Relaxed surfaces of AlAs (F-43m)

Miller indices refer to the conventional cell with roughly a = 5.7 Å. A slab's termination, or an adsorbate's site, needn't be the most stable one. Unless it was free, the lattice is the bulk crystal's, which may come from another functional.

A (110) slab (5 Al and 5 As atoms), relaxed in r2SCAN:
10
Lattice="4.0152 0 0 0 5.6784 0 0 0 21.9505" pbc="T T F"
As 2.008 1.472 6.76
Al 0 0.311 7.429
Al 2.008 2.703 8.893
As 0 4.128 8.971
As 2.008 1.34 10.975
Al 0 5.571 10.975
As 0 4.128 12.979
Al 2.008 2.703 13.058
Al 0 0.311 14.522
As 2.008 1.472 15.19

A (110) slab with H added as an adsorbate (10 Al, 10 As and 1 H atoms, net moment 1 μB), relaxed in r2SCAN with the first 12 atoms held:
21
Lattice="4.0152 5.6784 0 -4.0152 5.6784 0 0 0 21.9505" pbc="T T F"
As -2.008 7.15 5.51
As 2.008 7.15 5.51
Al 0 0.311 6.179
Al 0 5.989 6.179
Al -2.008 8.381 7.643
Al 2.008 8.381 7.643
As 0 4.128 7.721
As 0 9.806 7.721
Al 0 5.571 9.725
As -2.008 7.018 9.725
As 2.008 7.018 9.725
Al 0 11.249 9.725
As -0.012 4.12 11.733
Al -1.977 8.458 11.721
As 0.025 9.866 11.743
Al 1.977 8.353 11.836
Al 0.145 5.952 13.309
As -2.074 6.852 13.576
Al 3.81 5.545 13.823
As 2.014 7.208 14.004
H -0.112 10.264 15.079

A (110) slab with H added as an adsorbate (10 Al, 10 As and 1 H atoms), relaxed in r2SCAN with the first 12 atoms held:
21
Lattice="4.0152 5.6784 0 -4.0152 5.6784 0 0 0 21.9505" pbc="T T F"
As -2.008 7.15 5.51
As 2.008 7.15 5.51
Al 0 0.311 6.179
Al 0 5.989 6.179
Al -2.008 8.381 7.643
Al 2.008 8.381 7.643
As 0 4.128 7.721
As 0 9.806 7.721
Al 0 5.571 9.725
As -2.008 7.018 9.725
As 2.008 7.018 9.725
Al 0 11.249 9.725
As -0.022 4.13 11.727
Al -2.015 8.417 11.713
As 0.007 9.807 11.726
Al 2 8.316 11.852
Al -0.213 0.419 13.085
Al 0.188 6.102 13.082
As -2.02 6.896 13.721
As 1.996 7.238 14.119
H -2.022 7.921 14.819

A (110) slab with H added as an adsorbate (10 Al, 10 As and 1 H atoms, net moment 1 μB), relaxed in r2SCAN with the first 12 atoms held:
21
Lattice="4.0152 5.6784 0 -4.0152 5.6784 0 0 0 21.9505" pbc="T T F"
As -2.008 7.15 5.51
As 2.008 7.15 5.51
Al 0 0.311 6.179
Al 0 5.989 6.179
Al -2.008 8.381 7.643
Al 2.008 8.381 7.643
As 0 4.128 7.721
As 0 9.806 7.721
Al 0 5.571 9.725
As -2.008 7.018 9.725
As 2.008 7.018 9.725
Al 0 11.249 9.725
As -0.147 9.765 11.711
H 0.216 1.488 11.799
As -0.072 4.185 11.759
Al 1.918 8.448 11.75
Al 1.798 2.559 11.911
Al 0.191 0.41 13.056
Al -0.209 5.999 13.333
As 1.972 6.918 13.698
As -2.014 7.206 14.212

A (110) slab with H added as an adsorbate (10 Al, 10 As and 1 H atoms, net moment 0.1 μB), relaxed in r2SCAN with the first 12 atoms held:
21
Lattice="4.0152 5.6784 0 -4.0152 5.6784 0 0 0 21.9505" pbc="T T F"
As -2.008 7.15 5.51
As 2.008 7.15 5.51
Al 0 0.311 6.179
Al 0 5.989 6.179
Al -2.008 8.381 7.643
Al 2.008 8.381 7.643
As 0 4.128 7.721
As 0 9.806 7.721
Al 0 5.571 9.725
As -2.008 7.018 9.725
As 2.008 7.018 9.725
Al 0 11.249 9.725
As 0.084 4.144 11.746
As -0.087 9.812 11.739
H -1.904 4.316 11.773
Al -2.005 8.27 11.849
Al 1.966 8.282 11.838
Al -0.02 0.347 13.262
Al 0.018 6.037 13.274
As -2.014 7.105 14.002
As 2.011 7.189 14.011

A (110) slab (10 Al and 10 As atoms), relaxed in r2SCAN with the first 12 atoms held:
20
Lattice="4.0152 5.6784 0 -4.0152 5.6784 0 0 0 21.9505" pbc="T T F"
As -2.008 7.15 5.51
As 2.008 7.15 5.51
Al 0 0.311 6.179
Al 0 5.989 6.179
Al -2.008 8.381 7.643
Al 2.008 8.381 7.643
As 0 4.128 7.721
As 0 9.806 7.721
Al 0 5.571 9.725
As -2.008 7.018 9.725
As 2.008 7.018 9.725
Al 0 11.249 9.725
As 0.001 4.128 11.731
As 0.001 9.805 11.73
Al -2.007 8.378 11.811
Al 2.009 8.378 11.811
Al -0.001 0.308 13.276
Al 0 5.987 13.278
As -2.008 7.148 13.947
As 2.009 7.148 13.948
